Relaxed structures from a DFT study of the reaction Si-O + HBr → Si-Br + H-O of one molecule with one Si-O bond in porous organosilicate glass (SiCOH) with two methyl groups to three Si (modelled as Si27C18O45H54)

They can include metastable forms, forms that only their symmetry keeps from distorting, and reference structures, such as a clean host or a free molecule. Many lattices were held, and may come from another functional. Learned potentials proposed many of the starting structures, and made any amorphous part.

A cell of the film with the gas or its products, at a minimum along the reaction's path (1 Br, 18 C, 55 H, 45 O and 27 Si atoms), relaxed in r2SCAN+rVV10:
146
Lattice="13.2797 -0.2623 0.3669 -0.2554 13.3476 0.0317 0.3638 0.0324 12.6453" pbc="T T T"
Si 6.698 3.303 0.262
O 10.171 1.554 0.414
O 3.365 0.51 0.512
O 8.291 3.39 0.507
O 4.233 6.528 0.6
O 5.017 9.026 0.636
Si 3.723 8.054 0.698
O 6.731 10.987 0.667
Si 12.026 4.654 0.991
Si 7.487 12.348 1.05
Si 12.115 12.331 1.016
O 11.67 8.335 1.151
Si 9.564 2.764 1.283
H 1.36 2.542 1.507
O 10.685 3.888 1.502
O 6.666 0.086 1.554
O 5.996 2.629 1.56
H 12.551 1.305 1.708
H 0.654 5.971 1.739
O 12.033 10.888 1.738
H 2.931 3.282 1.819
O 0.56 9.331 2.046
Si 3.065 0.868 2.067
O 2.929 8.226 2.082
C 12.391 0.346 2.211
C 2.24 2.501 2.155
Si 12.269 9.376 2.229
O 8.571 12.055 2.212
Si 6.001 1.269 2.423
C 13.015 5.209 2.437
H 11.425 0.399 2.725
O 9.109 2.2 2.724
H 0.023 4.628 2.705
O 1.962 13.03 2.805
O 4.503 0.903 2.858
H 13.179 0.195 2.952
H 12.439 5.917 3.041
Si 1.868 9.071 2.972
H 1.936 2.738 3.18
O 2.552 10.501 3.342
O 11.505 9.141 3.635
O 6.835 1.485 3.809
Si 8.581 11.955 3.842
Si 2.073 11.913 3.988
Si 8.459 1.618 4.085
H 6.913 10.172 4.095
H 6.145 11.757 4.065
H 1.032 7.149 4.254
O 9.868 11.102 4.288
O 9.028 0.127 4.383
C 7.011 11.205 4.445
C 1.443 8.133 4.496
O 0.566 11.715 4.561
H 11.672 -0.022 4.857
H 8.877 8.166 4.883
Si 10.688 9.82 4.862
H 4.265 12.393 4.985
H 5.661 2.16 5.099
H 2.33 7.987 5.122
H 0.697 8.68 5.083
H 8.308 3.709 5.342
C 3.228 12.418 5.326
C 8.754 2.725 5.511
H 6.953 11.204 5.538
H 3.28 0.088 5.641
C 9.576 8.571 5.621
H 9.827 2.858 5.676
C 12.108 -0.094 5.854
H 12.788 0.756 5.994
H 10.159 7.737 6.025
O 11.724 10.384 5.985
Br 4.819 2.814 6.075
Si 12.739 11.653 6.098
H 3.128 11.739 6.18
H 8.318 2.308 6.424
H 8.998 9.004 6.443
H 11.299 -0.001 6.583
O 0.199 11.851 7.184
H 1.891 1.316 7.354
H 10.291 1.93 7.934
H 11.785 2.874 7.864
H 2.991 0.153 8.11
H 2.922 4.008 8.079
C 2.033 0.667 8.226
H 6.307 0.741 8.283
C 11.039 2.448 8.541
H 4.433 4.822 8.493
Si 0.374 12.844 8.462
H 7.116 2.286 8.572
H 0.394 4.707 8.656
C 3.428 4.591 8.856
H 1.193 8.992 8.901
O 12.513 0.055 8.957
C 6.852 1.327 9.029
H 2.885 5.534 8.97
H 2.109 1.3 9.116
H 10.532 3.27 9.057
H 2.401 7.715 9.13
H 2.887 9.415 9.154
H 7.78 0.802 9.286
C 2.098 8.716 9.452
Si 11.774 1.262 9.74
O 0.59 11.913 9.777
H 6.265 5.939 9.883
C 13.364 4.677 10.046
H 12.295 4.912 10.034
H 0.61 5.843 10.003
H 11.463 7.613 10.138
H 5.013 7.163 10.167
H 5.285 9.79 10.234
O 4.453 2.355 10.251
H 6.336 11.218 10.308
Si 3.485 3.643 10.439
Si 5.858 1.592 10.547
O 10.555 0.626 10.618
C 5.819 6.593 10.64
H 7.009 9.609 10.599
O 12.854 1.958 10.74
O 1.995 3.137 10.849
Si 0.416 3.535 10.834
C 6.132 10.241 10.76
H 11.55 9.223 10.876
H 6.591 7.298 10.962
C 11.296 8.173 11.064
O 2.801 12.461 11.07
O 5.478 0.155 11.217
Si 1.306 11.851 11.221
H 10.229 8.127 11.304
Si 1.8 8.804 11.268
O 6.755 2.46 11.59
O 4.071 4.552 11.652
O 0.617 7.786 11.72
O 1.35 10.307 11.69
Si 5.221 5.616 12.085
O 3.157 8.41 12.056
Si 4.003 12.846 12.083
Si 10.361 0.247 12.172
O 0.525 12.692 12.349
Si 12.302 7.504 12.447
O 8.614 12.988 12.404
Si 5.775 10.451 12.554
O 13.252 3.658 12.715
O 6.482 4.822 12.733
O 11.912 5.951 12.729
O 11.195 12.503 12.664
O 4.543 11.495 12.788

A cell of the film with the gas or its products, at a minimum along the reaction's path (1 Br, 18 C, 55 H, 45 O and 27 Si atoms), relaxed in r2SCAN+rVV10:
146
Lattice="13.2797 -0.2623 0.3669 -0.2554 13.3476 0.0317 0.3638 0.0324 12.6453" pbc="T T T"
O 4.042 11.392 0.176
Si 6.546 3.285 0.325
O 3.222 0.461 0.455
O 8.156 3.383 0.455
O 10.003 1.499 0.574
O 4.104 6.475 0.58
Si 3.575 7.99 0.74
O 4.848 8.988 0.826
Si 11.897 4.691 0.862
O 11.465 8.355 1.039
H 0.995 2.378 1.087
O 6.507 11.013 1.094
Si 11.992 12.269 1.095
Si 9.418 2.822 1.287
O 10.572 3.926 1.407
Si 7.179 12.456 1.354
H 0.534 6.06 1.537
O 6.248 0.173 1.593
H 2.428 3.269 1.593
O 5.937 2.78 1.738
H 12.299 1.248 1.784
O 12.052 10.83 1.815
Si 2.777 0.903 1.95
C 1.77 2.432 1.854
O 2.678 8.059 2.071
O 0.247 9.032 2.209
Si 12.04 9.278 2.231
C 12.264 0.279 2.288
C 12.927 5.269 2.271
Si 5.701 1.382 2.519
H -0.011 4.693 2.518
O 8.161 12.399 2.626
O 1.783 13.019 2.745
O 4.128 1.214 2.801
O 8.939 2.446 2.791
H 1.299 2.662 2.816
H 11.328 0.227 2.852
H 12.364 5.959 2.909
H 13.102 0.196 2.98
Si 1.672 8.957 2.976
O 2.312 10.448 3.075
O 11.084 9.125 3.527
O 6.467 1.28 3.938
H 11.919 2.397 3.889
Si 2.059 11.851 3.852
Si 8.606 12.386 4.187
Si 9.504 2.113 4.271
O 9.858 11.361 4.287
H 11.126 3.912 4.373
H 4.429 12.197 4.352
O 9.426 0.528 4.546
H 6.568 2.048 4.517
H 1.097 7.143 4.507
C 11.172 2.834 4.558
C 1.462 8.168 4.623
O 0.714 11.683 4.737
Si 10.504 9.956 4.8
H 11.918 0.054 4.889
C 3.501 12.228 4.928
H 8.458 8.62 5.01
H 6.843 10.922 5.078
H 2.408 8.13 5.173
H 0.734 8.721 5.227
C 7.276 11.889 5.352
H 6.479 12.635 5.37
H 3.428 13.22 5.383
H 11.489 2.67 5.59
C 9.285 8.893 5.673
H 3.573 11.483 5.729
Br 8.195 3.192 5.764
O 11.723 10.344 5.808
C 12.241 -0.12 5.912
H 9.763 7.966 6.006
Si 12.747 11.564 6.124
H 12.97 0.656 6.174
H 7.683 11.799 6.365
H 11.374 -0.002 6.566
H 8.87 9.392 6.554
O -0.012 11.644 7.291
H 1.633 1.132 7.375
H 10.033 1.654 8.009
H 11.491 2.658 7.962
H 2.918 3.796 8
H 2.484 13.289 8.115
C 1.805 0.489 8.246
H 6.252 0.822 8.326
H 0.235 4.523 8.497
H 4.368 4.686 8.469
Si 0.151 12.664 8.546
C 10.753 2.2 8.628
H 7.07 2.335 8.747
C 3.347 4.44 8.776
H 2.771 5.369 8.797
H 1.052 9.028 8.961
O 12.279 -0.154 9.096
H 1.948 1.127 9.123
C 6.768 1.355 9.131
H 10.205 3.006 9.129
H 2.278 7.761 9.165
H 2.744 9.467 9.212
H 7.68 0.801 9.38
C 1.964 8.755 9.502
H 12.125 4.769 9.841
H 0.439 5.714 9.797
H 6.079 5.934 9.827
Si 11.545 1.079 9.853
C 13.194 4.534 9.874
O 0.42 11.738 9.851
H 11.519 7.638 9.996
H 4.801 7.129 10.123
O 4.312 2.278 10.308
Si 3.335 3.569 10.405
H 5.573 9.761 10.43
Si 5.712 1.512 10.623
C 5.621 6.574 10.589
O 12.67 1.853 10.747
Si 0.245 3.455 10.735
H 11.63 9.251 10.721
H 6.617 11.174 10.678
O 10.366 0.482 10.816
O 1.829 3.068 10.765
H 6.379 7.295 10.907
C 11.314 8.218 10.901
H 10.232 8.224 11.064
H 7.213 9.556 11.076
C 6.329 10.201 11.089
O 2.64 12.347 11.095
O 5.321 0.026 11.162
Si 1.69 8.781 11.323
Si 1.144 11.765 11.29
O 3.877 4.534 11.6
O 6.534 2.3 11.78
O 0.527 7.733 11.757
O 1.199 10.247 11.84
Si 5.052 5.578 12.032
O 3.077 8.399 12.064
Si 3.865 12.75 12.077
O 0.334 12.68 12.343
Si 10.15 0.16 12.384
Si 12.185 7.515 12.358
O 13.101 3.678 12.59
O 6.327 4.775 12.635
O 11.741 5.969 12.598
O 8.397 12.948 12.69
Si 5.691 10.42 12.803
O 10.972 12.401 12.882

A cell of the film after the reaction (1 Br, 18 C, 55 H, 45 O and 27 Si atoms), relaxed in r2SCAN+rVV10:
146
Lattice="13.2797 -0.2623 0.3669 -0.2554 13.3476 0.0317 0.3638 0.0324 12.6453" pbc="T T T"
O 4.051 11.378 0.163
Si 6.541 3.283 0.339
O 3.214 0.436 0.459
O 8.151 3.385 0.463
O 10.005 1.509 0.552
O 4.098 6.473 0.587
Si 3.591 7.996 0.745
O 4.879 8.978 0.802
Si 11.9 4.683 0.867
H 1.002 2.368 1.096
O 11.509 8.32 1.073
O 6.525 11.013 1.066
Si 11.985 12.27 1.074
Si 9.418 2.82 1.283
Si 7.191 12.457 1.329
O 10.569 3.927 1.413
H 0.528 6.07 1.54
O 6.258 0.17 1.577
H 2.441 3.251 1.596
H 12.298 1.245 1.779
O 5.938 2.773 1.754
O 12.022 10.826 1.783
C 1.779 2.418 1.86
Si 2.777 0.883 1.954
O 2.721 8.084 2.091
O 0.307 9.099 2.192
Si 12.076 9.286 2.235
C 12.255 0.272 2.276
C 12.927 5.27 2.275
Si 5.707 1.365 2.518
H -0.002 4.698 2.522
O 8.18 12.4 2.597
H 11.316 0.219 2.834
O 4.134 1.185 2.799
O 8.943 2.424 2.784
H 1.313 2.651 2.823
O 1.777 13.007 2.757
H 12.357 5.954 2.912
H 13.088 0.179 2.973
Si 1.71 8.98 2.993
O 2.377 10.456 3.14
O 11.152 9.122 3.553
O 6.472 1.25 3.937
H 11.921 2.382 3.884
Si 2.037 11.858 3.887
Si 8.609 12.367 4.162
Si 9.506 2.092 4.264
O 9.859 11.339 4.258
H 11.123 3.893 4.369
O 9.423 0.506 4.541
H 6.571 2.015 4.522
H 1.092 7.143 4.487
H 4.367 12.291 4.501
C 11.172 2.815 4.553
C 1.46 8.166 4.622
O 0.651 11.645 4.699
Si 10.502 9.942 4.799
H 11.899 0.048 4.888
H 8.455 8.6 4.912
H 6.823 10.903 5.005
C 3.41 12.298 5.029
H 2.394 8.116 5.189
H 0.724 8.714 5.219
C 7.268 11.856 5.308
H 6.482 12.613 5.344
H 3.538 -0.053 5.429
H 11.489 2.652 5.586
C 9.257 8.859 5.61
Br 8.197 3.179 5.754
H 3.467 11.57 5.846
C 12.23 -0.121 5.91
H 9.721 7.925 5.942
O 11.671 10.347 5.859
Si 12.72 11.558 6.126
H 12.97 0.65 6.158
H 7.669 11.732 6.32
H 8.809 9.341 6.484
H 11.371 0.013 6.572
O 0.003 11.656 7.28
H 1.631 1.156 7.391
H 11.525 2.669 7.947
H 10.056 1.681 7.984
H 2.924 3.794 8.004
H 2.485 13.313 8.125
C 1.802 0.505 8.256
H 6.27 0.826 8.337
H 0.233 4.528 8.511
H 4.367 4.694 8.477
Si 0.153 12.673 8.541
C 10.777 2.22 8.607
H 7.073 2.345 8.762
C 3.346 4.441 8.78
H 2.763 5.366 8.8
H 1.096 9.057 8.954
O 12.276 -0.151 9.083
H 1.937 1.136 9.14
C 6.777 1.363 9.145
H 10.235 3.03 9.104
H 2.311 7.78 9.158
H 2.787 9.483 9.234
H 7.692 0.817 9.401
C 1.998 8.771 9.504
Si 11.549 1.089 9.836
H 0.433 5.714 9.816
H 6.089 5.931 9.843
O 0.418 11.744 9.845
C 13.19 4.535 9.889
H 12.121 4.767 9.856
H 11.503 7.675 10.021
H 4.811 7.128 10.131
O 4.313 2.28 10.313
Si 3.335 3.57 10.41
H 5.578 9.762 10.407
Si 5.712 1.513 10.632
C 5.627 6.572 10.602
O 12.673 1.849 10.743
Si 0.246 3.45 10.742
H 6.616 11.18 10.651
O 10.357 0.503 10.788
O 1.83 3.067 10.77
H 11.625 9.274 10.776
H 6.385 7.291 10.926
C 11.311 8.237 10.94
H 7.224 9.565 11.041
H 10.231 8.239 11.119
C 6.336 10.204 11.062
O 2.644 12.334 11.088
O 5.319 0.025 11.163
Si 1.7 8.783 11.322
Si 1.143 11.763 11.282
O 3.874 4.535 11.605
O 0.54 7.723 11.74
O 6.526 2.298 11.795
O 1.188 10.244 11.83
Si 5.049 5.576 12.042
O 3.078 8.409 12.081
Si 3.866 12.738 12.074
O 0.341 12.68 12.339
Si 10.15 0.174 12.357
Si 12.203 7.506 12.37
O 13.1 3.66 12.601
O 11.754 5.959 12.593
O 6.319 4.772 12.653
O 8.399 12.957 12.663
Si 5.708 10.415 12.78
O 10.978 12.416 12.843

A cell of the film after the gas was taken out (18 C, 54 H, 45 O and 27 Si atoms), relaxed in r2SCAN+rVV10:
144
Lattice="13.2797 -0.2623 0.3669 -0.2554 13.3476 0.0317 0.3638 0.0324 12.6453" pbc="T T T"
Si 6.672 3.281 0.286
O 10.155 1.575 0.403
O 3.409 0.448 0.537
O 8.263 3.4 0.53
O 4.201 6.504 0.599
O 5.06 8.978 0.632
Si 3.736 8.046 0.701
O 6.731 10.983 0.719
Si 12.008 4.672 0.961
Si 12.105 12.345 1.024
Si 7.452 12.368 1.09
O 11.697 8.348 1.155
Si 9.552 2.779 1.286
H 1.38 2.499 1.377
O 10.668 3.914 1.479
O 6.596 0.086 1.556
O 5.977 2.638 1.599
H 12.543 1.324 1.693
H 0.655 5.972 1.694
O 12.04 10.903 1.75
H 2.926 3.262 1.752
Si 3.069 0.856 2.071
C 2.224 2.484 2.072
O 2.952 8.24 2.087
O 0.582 9.356 2.053
C 12.389 0.37 2.208
Si 12.288 9.392 2.235
O 8.534 12.114 2.263
C 13.017 5.215 2.398
Si 5.987 1.276 2.47
H 11.427 0.427 2.727
O 9.134 2.211 2.734
H 0.024 4.628 2.659
O 1.95 13.039 2.828
H 13.183 0.228 2.943
O 4.479 0.933 2.904
H 12.452 5.925 3.013
Si 1.89 9.087 2.975
H 1.859 2.746 3.07
O 2.581 10.514 3.349
O 11.522 9.153 3.639
O 6.865 1.456 3.815
Si 8.601 12.004 3.89
Si 2.08 11.915 4.002
Si 8.466 1.64 4.097
H 1.049 7.161 4.245
H 6.936 10.225 4.196
H 6.177 11.816 4.187
O 9.896 11.131 4.278
O 9.084 0.17 4.432
C 1.461 8.144 4.495
C 7.049 11.257 4.543
O 0.578 11.684 4.575
H 11.733 -0.006 4.848
H 8.869 8.198 4.843
Si 10.693 9.837 4.856
H 4.26 12.447 5.006
H 2.345 7.992 5.122
H 0.712 8.687 5.082
H 8.327 3.772 5.276
C 3.223 12.433 5.346
C 8.75 2.787 5.496
C 9.559 8.594 5.594
H 7.022 11.258 5.638
H 3.239 0.091 5.673
H 9.82 2.91 5.687
C 12.148 -0.091 5.852
H 12.839 0.746 6.009
H 10.129 7.754 6.002
O 11.721 10.383 5.996
Si 12.748 11.642 6.107
H 3.141 11.742 6.192
H 8.281 2.41 6.409
H 8.97 9.027 6.408
H 11.325 0.015 6.564
O 0.201 11.836 7.196
H 1.852 1.314 7.376
H 11.736 2.825 7.845
H 10.254 1.863 7.91
H 3.042 3.822 8.024
H 2.961 0.158 8.141
C 1.999 0.668 8.249
H 6.241 0.788 8.277
C 10.99 2.395 8.52
H 4.482 4.729 8.49
Si 0.352 12.826 8.477
H 7.052 2.329 8.606
H 0.375 4.681 8.608
C 3.465 4.469 8.799
H 2.877 5.391 8.822
H 1.209 8.985 8.906
O 12.481 0.017 8.973
C 6.8 1.352 9.03
H 10.469 3.215 9.025
H 2.062 1.301 9.14
H 7.738 0.824 9.236
H 2.424 7.716 9.153
H 2.899 9.42 9.167
C 2.112 8.719 9.465
Si 11.733 1.233 9.737
O 0.585 11.895 9.788
H 0.61 5.828 9.943
H 6.251 5.941 9.885
C 13.348 4.667 9.996
H 12.283 4.919 9.98
H 11.509 7.676 10.129
H 4.989 7.158 10.159
H 5.405 9.76 10.228
O 4.423 2.303 10.333
H 6.444 11.195 10.341
Si 3.46 3.605 10.431
O 10.523 0.603 10.628
Si 5.844 1.553 10.585
C 5.792 6.589 10.639
H 7.118 9.589 10.649
O 12.814 1.957 10.717
O 1.958 3.125 10.819
Si 0.381 3.534 10.798
C 6.232 10.216 10.783
H 11.632 9.276 10.881
H 6.556 7.297 10.972
C 11.348 8.232 11.057
O 2.794 12.442 11.086
O 5.489 0.093 11.211
Si 1.296 11.842 11.235
H 10.278 8.213 11.287
Si 1.81 8.806 11.281
O 6.751 2.399 11.634
O 4.015 4.567 11.616
O 0.642 7.771 11.732
O 1.332 10.3 11.709
Si 5.183 5.602 12.072
O 3.175 8.432 12.065
Si 4.016 12.792 12.09
Si 10.334 0.251 12.191
O 0.508 12.699 12.346
Si 12.321 7.524 12.445
O 8.587 12.999 12.442
Si 5.814 10.415 12.566
O 13.221 3.674 12.674
O 6.434 4.785 12.707
O 11.896 5.977 12.708
O 11.172 12.511 12.688
O 4.545 11.422 12.762

A cell of the film with the gas or its products, at a minimum along the reaction's path (1 Br, 18 C, 55 H, 45 O and 27 Si atoms), relaxed in r2SCAN+rVV10:
146
Lattice="12.8993 0.5674 -0.1927 0.5635 13.8189 0.6323 -0.2116 0.6282 13.1266" pbc="T T T"
H 8.473 2.827 0.092
Si 7.724 0.517 0.357
O 10.394 6.842 0.475
O 0.817 2.986 0.555
H 3.933 0.772 0.776
C 7.859 2.288 0.82
H 6.876 2.767 0.865
O 1.067 12.341 0.961
O 2.259 6.141 1.201
O 9.701 13.551 1.169
O 7.49 11.022 1.347
O 11.178 11.39 1.466
H 4.511 11.885 1.514
O 0.79 0.684 1.813
H 8.335 2.406 1.8
O 12.674 6.675 1.82
O 7.166 13.584 1.905
Si 0.519 2.26 1.958
Si 11.049 6.774 1.96
O 11.885 3.123 2.215
H 1.138 8.88 2.214
Si 10.715 12.783 2.158
Si 6.806 12.065 2.392
Si 0.737 12.997 2.409
O 12.02 13.702 2.384
Si 1.299 6.46 2.477
C 4.988 11.843 2.498
O 10.544 5.386 2.654
H 10.975 9.138 2.675
C 1.442 8.206 3.023
C 10.521 8.196 2.992
H 9.433 8.313 2.954
H 4.747 10.878 2.955
O 1.508 2.866 3.096
H 4.552 12.63 3.122
H 6.516 1.567 3.263
Si 11.27 4.126 3.344
H 2.468 8.451 3.314
O 10.02 12.478 3.575
O 1.731 5.455 3.691
H 0.977 10.96 3.721
H 2.493 11.867 3.723
O 7.472 11.798 3.847
C 1.407 11.966 3.77
H 0.794 8.394 3.885
H 10.803 8.014 4.035
H 5.32 0.618 4.145
O 10.19 3.351 4.229
Si 1.235 4.014 4.224
C 6.088 1.391 4.253
O 12.518 4.628 4.274
H 5.594 2.313 4.578
Si 8.864 12.06 4.652
H 1.138 12.399 4.739
H 11.399 14.155 4.803
H 9.496 9.712 4.946
H 2.281 0.635 5.04
C 11.113 0.797 5.121
H 12.172 1.076 5.08
Si 7.365 0.866 5.469
Si 10.101 2.294 5.468
O 8.523 1.989 5.634
O 1.997 3.635 5.587
C 9.361 10.576 5.6
O 8.646 13.299 5.666
C 2.663 0.879 6.038
H 3.75 0.987 5.97
H 10.299 10.752 6.137
H 8.595 10.334 6.342
H 11.559 13.87 6.546
Si 1.894 2.418 6.684
O 10.612 3.027 6.825
O 6.69 0.66 6.928
O 0.32 2.156 6.988
H 12.186 5.678 6.954
H 3.015 13.856 7.337
Si 11.975 3.345 7.647
C 12.175 5.154 7.915
O 2.6 2.937 8.047
H 7.824 3.447 8.032
Si 6.518 1.385 8.364
O 5.058 2.092 8.383
H 11.356 5.565 8.514
H 12.727 12.719 8.515
H 0.213 4.801 8.631
H 8.822 2.176 8.735
C 7.823 2.622 8.75
H 10.992 12.408 8.761
O 11.879 2.531 9.056
Si 3.738 2.631 9.159
C 11.892 12.834 9.214
H 4.411 4.969 9.413
Br 8.897 10.357 9.425
H 11.739 13.908 9.367
H 7.651 3.032 9.752
O 3.206 1.45 10.149
C 4.104 4.169 10.095
O 7.115 14.002 10.098
H 9.436 6.057 10.172
H 8.328 11.359 10.289
H 3.221 4.509 10.644
O 12.534 10.403 10.627
Si 12.083 2.663 10.655
H 4.916 4.016 10.814
Si 12.3 12.016 10.798
H 3.659 7.204 10.942
H 8.555 7.377 10.948
O 0.116 3.416 11.114
C 9.158 6.484 11.14
H 9.866 3.606 11.172
H 9.888 1.838 11.327
O -0.018 0.811 11.411
O 11.502 8.078 11.371
C 10.46 2.754 11.517
H 6.916 9.215 11.613
O 0.779 12.044 11.626
H 8.533 5.758 11.67
Si 6.932 13.665 11.652
Si 12.476 9.292 11.805
O 7.102 0.99 11.912
O 7.589 12.203 11.899
O 11.105 12.217 11.919
C 3.672 7.133 12.033
O 1.297 5.563 12.068
Si 10.632 6.929 12.135
O 5.379 13.589 12.075
Si 4.033 14.503 12.19
H 4.327 6.303 12.312
O 1.052 8.182 12.334
Si 0.177 4.44 12.362
O 11.61 5.648 12.377
H 4.108 8.055 12.428
O 2.849 13.428 12.446
Si 1.251 13.278 12.548
H 10.591 2.844 12.602
C 6.691 9.587 12.617
H 5.636 9.876 12.642
Si 1.986 6.901 12.706
H 4.481 2.546 12.795
C 3.61 1.896 12.935
H 2.722 2.534 12.98
Si 7.726 11.036 13.045
O 11.867 10.025 13.139
O 9.296 10.641 13.101
Si 10.791 11.243 13.187
H 6.843 8.77 13.329

A cell of the film with the gas or its products, at a minimum along the reaction's path (1 Br, 18 C, 55 H, 45 O and 27 Si atoms), relaxed in r2SCAN+rVV10:
146
Lattice="12.8993 0.5674 -0.1927 0.5635 13.8189 0.6323 -0.2116 0.6282 13.1266" pbc="T T T"
O 10.39 6.943 0.43
Si 7.568 0.521 0.5
H 8.476 2.785 0.538
O 0.61 3.086 0.593
H 3.93 0.939 0.816
O 0.763 12.41 0.811
C 7.764 2.224 1.151
H 6.813 2.767 1.159
O 2.2 6.013 1.2
O 9.52 13.493 1.207
O 7.38 10.943 1.332
O 11.027 11.353 1.486
H 4.396 11.828 1.541
O 0.575 0.709 1.705
O 12.621 6.692 1.824
Si 0.315 2.275 1.949
Si 10.998 6.836 1.931
O 7.012 13.5 1.973
H 8.152 2.216 2.176
O 11.685 3.122 2.235
H 1.215 8.813 2.173
Si 10.557 12.739 2.186
Si 0.544 13.013 2.302
Si 6.695 11.954 2.409
O 11.843 13.688 2.39
Si 1.262 6.395 2.477
C 4.88 11.721 2.517
O 10.435 5.453 2.587
H 10.962 9.198 2.646
H 9.41 8.4 2.936
H 4.631 10.735 2.922
C 1.497 8.141 2.992
C 10.496 8.263 2.968
O 1.314 2.808 3.114
H 4.461 12.478 3.188
Si 11.096 4.185 3.325
H 2.537 8.343 3.263
H 6.016 1.495 3.355
H 0.845 10.954 3.55
H 2.378 11.828 3.464
C 1.3 11.949 3.59
O 9.888 12.439 3.616
O 1.641 5.386 3.704
H 0.872 8.38 3.859
O 7.373 11.656 3.854
H 10.782 8.077 4.009
O 9.968 3.498 4.223
Si 1.071 3.97 4.235
O 12.355 4.662 4.254
H 4.968 0.511 4.378
C 5.703 1.324 4.388
H 1.107 12.363 4.585
H 11.258 14.408 4.593
H 5.197 2.227 4.747
Si 8.72 12.046 4.688
C 10.848 0.9 4.995
H 1.926 0.579 5.083
H 11.91 1.13 5.135
H 9.484 9.764 5.158
Si 9.829 2.376 5.4
Si 7.126 0.885 5.469
O 8.242 2.063 5.471
O 1.788 3.559 5.612
O 8.404 13.335 5.61
C 9.269 10.657 5.75
C 2.236 0.763 6.118
H 3.329 0.74 6.155
H 10.176 10.931 6.3
H 11.167 13.871 6.274
H 8.497 10.406 6.484
Si 1.588 2.372 6.731
O 10.29 3.041 6.809
H 11.878 5.731 6.872
O 6.629 0.683 7.002
O 0.002 2.231 7.032
H 2.416 13.766 7.372
Si 11.631 3.42 7.646
C 11.804 5.242 7.848
H 7.507 3.627 7.9
O 2.33 2.858 8.086
O 4.825 2.075 8.296
Si 6.346 1.502 8.37
H 12.706 5.478 8.422
H 10.946 5.67 8.377
H 2.118 10.067 8.533
H 8.566 2.493 8.739
C 7.538 2.867 8.686
Br 12.408 12.87 8.686
Si 3.542 2.622 9.133
O 11.51 2.682 9.087
H 2.893 11.496 9.248
H 4.189 4.98 9.263
C 2.294 10.607 9.467
H 7.303 3.347 9.643
C 3.928 4.202 9.988
H 9.272 6.25 10.13
H 2.872 9.962 10.139
O 3.096 1.476 10.201
O 7.01 14.23 10.205
Si 0.71 11.069 10.283
O 12.754 10.306 10.458
Si 11.947 2.603 10.639
H 3.062 4.548 10.563
H 4.772 4.092 10.677
H 3.524 7.227 10.926
H 8.414 7.531 11.001
O -0.088 0.687 11.065
C 9.039 6.642 11.124
O 0.014 3.327 11.156
O 11.419 8.206 11.304
H 6.833 9.523 11.301
H 9.86 1.687 11.507
H 9.813 3.46 11.494
H 10.014 12.796 11.541
Si 3.385 0.78 11.639
O 0.992 11.91 11.631
C 10.445 2.591 11.705
H 8.45 5.887 11.657
Si 12.456 9.368 11.741
Si 6.836 13.837 11.743
O 1.192 5.54 12.021
C 3.555 7.127 12.015
O 7.611 12.438 11.989
O 10.82 12.49 11.974
O 6.923 1.18 12.051
Si 10.56 7.044 12.067
O 5.28 13.657 12.144
O 11.492 5.718 12.223
Si 0.041 4.442 12.324
H 4.224 6.296 12.258
C 6.563 9.792 12.327
H 5.52 10.126 12.324
H 3.989 8.041 12.432
O 0.941 8.155 12.454
Si 1.169 13.278 12.465
O 2.749 13.573 12.625
Si 1.884 6.851 12.716
H 10.683 2.597 12.775
H 4.46 2.676 12.781
H 6.635 8.893 12.948
O 11.823 10.252 12.948
C 3.586 2.042 12.965
H 2.705 2.691 13.019
O 9.193 10.642 13.013
Si 7.641 11.129 12.97
Si 10.651 11.351 13.124
